Relaxed surfaces of Nb2Fe (P-3m1)

Miller indices refer to the conventional cell with roughly a = 4.5 Å, c = 5.6 Å. A slab's termination, or an adsorbate's site, needn't be the most stable one. Unless it was free, the lattice is the bulk crystal's, which may come from another functional.

A (01-12) slab (20 Fe and 40 Nb atoms), relaxed in r2SCAN:
60
Lattice="8.9247 0 0 0.0365 9.4983 0 0 0 23.7908" pbc="T T F"
Nb 0.009 1.569 7.366
Nb 4.471 1.569 7.366
Nb 2.255 3.183 7.484
Nb 6.718 3.183 7.484
Fe 0.024 4.786 7.545
Fe 4.486 4.786 7.545
Nb 2.257 6.376 7.452
Nb 6.72 6.376 7.452
Nb 2.275 9.433 7.527
Nb 6.737 9.433 7.527
Fe 4.477 7.906 7.568
Fe 8.94 7.906 7.568
Fe 2.245 1.58 9.59
Fe 6.707 1.58 9.59
Nb 2.253 4.75 9.648
Nb 6.715 4.75 9.648
Nb 4.48 6.361 9.636
Nb 8.943 6.361 9.636
Fe 2.261 7.904 9.641
Fe 6.723 7.904 9.641
Nb 0.002 0.021 9.652
Nb 4.464 0.021 9.652
Nb 0.019 3.099 9.717
Nb 4.481 3.099 9.717
Nb 2.212 0.027 11.841
Nb 6.674 0.027 11.841
Fe 4.446 1.574 11.912
Fe 8.908 1.574 11.912
Nb 2.23 3.155 11.895
Nb 6.692 3.155 11.895
Fe 4.476 4.736 11.879
Fe 8.938 4.736 11.879
Nb 4.479 7.904 11.895
Nb 8.941 7.904 11.895
Nb 2.247 6.284 11.95
Nb 6.71 6.284 11.95
Nb 2.207 1.561 14.143
Nb 6.669 1.561 14.143
Nb 4.44 3.211 14.073
Nb 8.903 3.211 14.073
Nb 4.458 6.29 14.139
Nb 8.92 6.29 14.139
Fe 2.235 7.905 14.149
Fe 6.698 7.905 14.149
Fe 2.215 4.731 14.201
Fe 6.677 4.731 14.201
Nb 4.478 9.448 14.155
Nb 8.94 9.448 14.155
Fe 4.436 1.525 16.246
Fe 8.898 1.525 16.246
Fe 4.481 7.903 16.223
Fe 8.943 7.903 16.223
Nb 2.204 3.127 16.306
Nb 6.667 3.127 16.306
Nb 2.221 6.376 16.263
Nb 6.684 6.376 16.263
Nb 2.238 9.433 16.338
Nb 6.701 9.433 16.338
Nb 4.451 4.742 16.425
Nb 8.913 4.742 16.425

A (11-20) slab (20 Fe and 40 Nb atoms), relaxed in r2SCAN:
60
Lattice="7.7282 0 0 0.091 10.9727 0 0 0 23.7077" pbc="T T F"
Nb 0.023 2.743 7.276
Nb 0.068 8.23 7.276
Nb 0 0 7.445
Nb 5.16 1.814 7.445
Nb 2.613 3.672 7.445
Nb 0.046 5.486 7.445
Nb 5.206 7.3 7.445
Nb 2.659 9.159 7.445
Fe 2.574 0.921 7.524
Fe 5.2 4.565 7.524
Fe 2.619 6.408 7.524
Fe 5.245 10.051 7.524
Nb 3.864 0 9.626
Fe 6.462 0.939 9.567
Nb 1.281 1.773 9.601
Nb 3.887 2.743 9.614
Nb 6.493 3.713 9.601
Fe 1.311 4.547 9.567
Nb 3.91 5.486 9.626
Fe 6.508 6.425 9.567
Nb 1.326 7.26 9.601
Nb 3.932 8.23 9.614
Nb 6.539 9.199 9.601
Fe 1.357 10.034 9.567
Nb 0 0 11.854
Fe 2.582 0.937 11.854
Nb 5.185 1.776 11.854
Nb 0.023 2.743 11.854
Nb 2.588 3.711 11.854
Fe 5.192 4.549 11.854
Nb 0.046 5.486 11.854
Fe 2.628 6.424 11.854
Nb 5.231 7.262 11.854
Nb 0.068 8.23 11.854
Nb 2.634 9.197 11.854
Fe 5.237 10.035 11.854
Nb 3.864 0 14.081
Fe 6.462 0.939 14.14
Nb 1.281 1.773 14.107
Nb 3.887 2.743 14.094
Nb 6.493 3.713 14.107
Fe 1.311 4.547 14.14
Nb 3.91 5.486 14.081
Fe 6.508 6.425 14.14
Nb 1.326 7.26 14.107
Nb 3.932 8.23 14.094
Nb 6.539 9.199 14.107
Fe 1.357 10.034 14.14
Fe 2.574 0.921 16.183
Fe 5.2 4.565 16.183
Fe 2.619 6.408 16.183
Fe 5.245 10.051 16.183
Nb 0 0 16.262
Nb 5.16 1.814 16.263
Nb 2.613 3.672 16.263
Nb 0.046 5.486 16.262
Nb 5.206 7.3 16.263
Nb 2.659 9.159 16.263
Nb 0.023 2.743 16.432
Nb 0.068 8.23 16.432

A (0001) slab (8 Fe and 16 Nb atoms), relaxed in r2SCAN with the first 10 atoms held:
24
Lattice="4.4638 0 0 0 7.7282 0 0 0 24.8274" pbc="T T F"
Nb 0 2.599 11.094
Nb 2.232 6.463 11.094
Fe 2.232 1.316 11.951
Fe 0 5.18 11.951
Nb 0 0.046 12.876
Nb 2.232 3.91 12.876
Fe 0 2.639 13.802
Fe 2.232 6.503 13.802
Nb 2.232 1.356 14.659
Nb 0 5.22 14.659
Nb 0 0.014 7.604
Nb 2.232 3.878 7.604
Fe 0 2.599 8.412
Fe 2.232 6.463 8.412
Nb 2.232 1.312 9.128
Nb 0 5.176 9.128
Nb 0 0.027 10.137
Nb 2.232 3.891 10.137
Nb 0 0.083 15.763
Nb 2.232 3.947 15.763
Nb 0 2.67 16.552
Nb 2.232 6.534 16.552
Fe 2.232 1.369 17.128
Fe 0 5.233 17.128

A (10-10) slab (12 Fe and 24 Nb atoms), relaxed in r2SCAN:
36
Lattice="7.0969 0 0 1.4357 6.8994 0 0 0 25.0973" pbc="T T F"
Nb 1.328 1.067 7.5
Nb 5.594 4.517 7.5
Fe 3.549 2.864 7.63
Fe 7.815 6.314 7.63
Nb 3.565 0.013 8.57
Nb 0.734 3.463 8.57
Nb 5.733 1.768 8.66
Nb 2.902 5.218 8.66
Fe 0.767 0.607 9.933
Fe 5.034 4.057 9.933
Nb 2.888 2.336 9.965
Nb 7.154 5.786 9.965
Fe 4.985 1.164 11.21
Fe 2.154 4.613 11.21
Nb 7.083 2.852 11.275
Nb 4.252 6.302 11.275
Nb 0.023 0.023 12.549
Nb 2.156 1.747 12.549
Nb 4.289 3.472 12.549
Nb 6.422 5.197 12.549
Nb 4.326 0.643 13.823
Nb 1.496 4.092 13.823
Fe 6.424 2.331 13.887
Fe 3.593 5.781 13.887
Nb 1.424 1.159 15.133
Nb 5.691 4.608 15.133
Fe 3.545 2.888 15.165
Fe 7.811 6.338 15.165
Nb 5.676 1.727 16.438
Nb 2.846 5.176 16.438
Nb 3.578 0.032 16.528
Nb 0.747 3.482 16.528
Fe 0.764 0.631 17.467
Fe 5.03 4.081 17.467
Nb 2.984 2.428 17.598
Nb 7.25 5.877 17.598

A (01-11) slab (8 Fe and 16 Nb atoms, net moment 1.7 μB), relaxed in r2SCAN with the first 10 atoms held:
24
Lattice="4.4638 0 0 -2.2319 6.6844 0 0 0 26.9027" pbc="T T F"
Nb 2.232 4.384 11.07
Nb 0 5.908 11.578
Fe 0 0.66 12.141
Nb 2.232 2.145 12.655
Fe 0 3.631 13.17
Nb 2.232 5.067 13.733
Nb 0 6.591 14.241
Nb 0 1.431 14.749
Fe 2.232 2.867 15.312
Nb 0 4.353 15.827
Nb 2.232 0.643 7.679
Nb 0 2.218 7.865
Nb 2.232 3.716 8.448
Fe 0 5.09 9.052
Nb 2.232 6.623 9.46
Fe 2.232 1.472 9.975
Nb 0 2.83 10.555
Fe 2.232 5.881 16.389
Nb 2.232 0.656 16.884
Nb 0 2.156 17.605
Nb 2.232 3.699 17.926
Fe 0 5.107 18.284
Nb 2.232 6.39 18.878
Fe 2.232 1.276 19.239

A (02-21) slab (24 Fe and 48 Nb atoms), relaxed in r2SCAN:
72
Lattice="8.9247 0 0 -2.1538 11.6488 0 0 0 25.703" pbc="T T F"
Nb 0.031 4.556 7.28
Fe 2.057 6.161 7.671
Fe 6.893 6.212 7.691
Nb 0.032 7.645 8.329
Nb 2.379 3.63 8.439
Nb 6.579 3.682 8.447
Nb 4.522 7.552 8.353
Nb 0.014 0.215 8.55
Nb 4.465 0.16 8.561
Nb 2.292 9.013 9.066
Nb 6.753 9.056 9.052
Fe 4.515 5.192 9.277
Fe 2.267 1.232 9.421
Fe 6.667 1.228 9.419
Fe 0.039 5.287 9.434
Nb 0.016 2.599 9.954
Nb 4.535 10.344 10.01
Nb 0.07 10.354 10.029
Nb 4.474 2.533 10.148
Nb 2.277 6.46 10.12
Nb 6.73 6.485 10.161
Fe 4.52 7.799 10.93
Nb 6.735 3.876 11.045
Fe 0.053 7.792 10.975
Fe 2.313 11.592 10.996
Fe 6.771 11.623 10.966
Nb 2.239 3.868 11.051
Nb 6.719 1.26 11.937
Nb 4.48 5.253 11.92
Nb 2.284 9.025 11.896
Nb 6.746 9.046 11.897
Nb 2.205 1.275 11.95
Nb 0.037 5.244 11.998
Fe 0.01 2.577 12.826
Fe 4.48 2.579 12.847
Nb 4.519 10.349 12.843
Fe 2.25 6.488 12.851
Fe 6.72 6.489 12.872
Nb 0.058 10.366 12.854
Nb 6.693 3.823 13.7
Nb 4.525 7.791 13.747
Nb 4.446 0.041 13.802
Nb 8.908 0.02 13.8
Nb 2.25 3.813 13.777
Nb 0.011 7.806 13.76
Nb 4.491 5.198 14.646
Fe 6.677 1.275 14.723
Nb -0.005 5.19 14.653
Fe 2.263 9.123 14.702
Fe 6.73 9.092 14.732
Fe 2.21 1.267 14.767
Nb 0 2.581 15.537
Nb 2.256 6.534 15.549
Nb 4.453 2.606 15.578
Nb 6.714 6.467 15.744
Nb 0.042 10.371 15.688
Nb 4.507 10.361 15.668
Fe 6.691 3.779 16.264
Fe 0.063 7.838 16.279
Fe 4.463 7.834 16.276
Fe 2.215 3.874 16.421
Nb 8.902 0.01 16.646
Nb 4.438 0.054 16.632
Nb 2.264 8.906 17.136
Nb 6.717 8.852 17.147
Nb 2.209 1.514 17.345
Nb 0.152 5.384 17.251
Nb 4.351 5.436 17.259
Nb 6.698 1.421 17.369
Fe -0.162 2.855 18.007
Fe 4.673 2.905 18.027
Nb 6.699 4.51 18.418

A (10-14) slab (32 Fe and 64 Nb atoms), relaxed in r2SCAN:
96
Lattice="8.9247 0 0 4.5077 16.3846 0 0 0 23.9252" pbc="T T F"
Nb 4.503 9.844 7.404
Nb 8.965 9.844 7.404
Nb 4.519 12.502 7.513
Nb 8.981 12.502 7.513
Nb 4.503 1.825 7.642
Nb 8.965 1.825 7.642
Fe 4.487 4.484 7.714
Fe 8.949 4.484 7.714
Nb 4.479 7.089 7.694
Nb 8.942 7.089 7.694
Fe 4.554 15.416 7.737
Fe 9.017 15.416 7.737
Fe 2.272 8.169 8.623
Fe 6.735 8.169 8.623
Nb 6.754 13.629 8.62
Nb 11.217 13.629 8.62
Nb 2.252 0.041 8.735
Nb 6.714 0.041 8.735
Nb 2.26 5.391 8.662
Nb 6.723 5.391 8.662
Fe 2.262 2.689 8.793
Fe 6.725 2.689 8.793
Nb 6.739 10.886 8.766
Nb 11.202 10.886 8.766
Fe 4.515 11.806 9.906
Fe 8.977 11.806 9.906
Nb 4.492 3.684 10.048
Nb 8.954 3.684 10.048
Fe 4.506 6.366 10.028
Fe 8.968 6.366 10.028
Nb 4.491 9.108 9.955
Nb 8.953 9.108 9.955
Nb 4.487 0.913 10.067
Nb 8.95 0.913 10.067
Nb 4.526 14.468 10.079
Nb 8.988 14.468 10.079
Nb 2.248 7.288 11.186
Nb 6.71 7.288 11.186
Fe 6.713 10.017 11.251
Fe 11.176 10.017 11.251
Nb 6.728 12.734 11.286
Nb 11.19 12.734 11.286
Fe 6.752 15.458 11.274
Fe 11.215 15.458 11.274
Nb 2.261 1.808 11.417
Nb 6.724 1.808 11.417
Nb 2.262 4.569 11.353
Nb 6.725 4.569 11.353
Nb 4.476 10.935 12.508
Nb 8.938 10.935 12.508
Nb 0.01 0.008 12.639
Nb 4.472 0.008 12.639
Nb 4.475 8.174 12.572
Nb 8.938 8.174 12.572
Fe 4.487 2.726 12.674
Fe 8.949 2.726 12.674
Nb 4.49 5.454 12.74
Nb 8.952 5.454 12.74
Fe 4.493 13.669 12.651
Fe 8.955 13.669 12.651
Nb 6.719 14.659 13.846
Nb 11.181 14.659 13.846
Fe 2.232 6.376 13.897
Fe 6.694 6.376 13.897
Nb 6.708 9.059 13.877
Nb 11.171 9.059 13.877
Nb 6.712 11.83 13.858
Nb 11.175 11.83 13.858
Fe 2.222 0.937 14.019
Fe 6.685 0.937 14.019
Nb 2.247 3.634 13.97
Nb 6.709 3.634 13.97
Fe 4.475 10.053 15.132
Fe 8.937 10.053 15.132
Nb 4.46 1.856 15.16
Nb 8.923 1.856 15.16
Nb 4.485 12.701 15.19
Nb 8.948 12.701 15.19
Fe 4.465 4.573 15.302
Fe 8.928 4.573 15.302
Nb 4.477 7.351 15.264
Nb 8.939 7.351 15.264
Nb 4.491 15.498 15.305
Nb 8.953 15.498 15.305
Nb 2.258 5.653 16.231
Nb 6.72 5.653 16.231
Fe 6.713 8.258 16.211
Fe 11.175 8.258 16.211
Fe 6.691 13.711 16.188
Fe 11.153 13.711 16.188
Nb 6.697 10.918 16.283
Nb 11.16 10.918 16.283
Nb 2.219 0.241 16.412
Nb 6.681 0.241 16.412
Nb 2.234 2.898 16.521
Nb 6.697 2.898 16.521
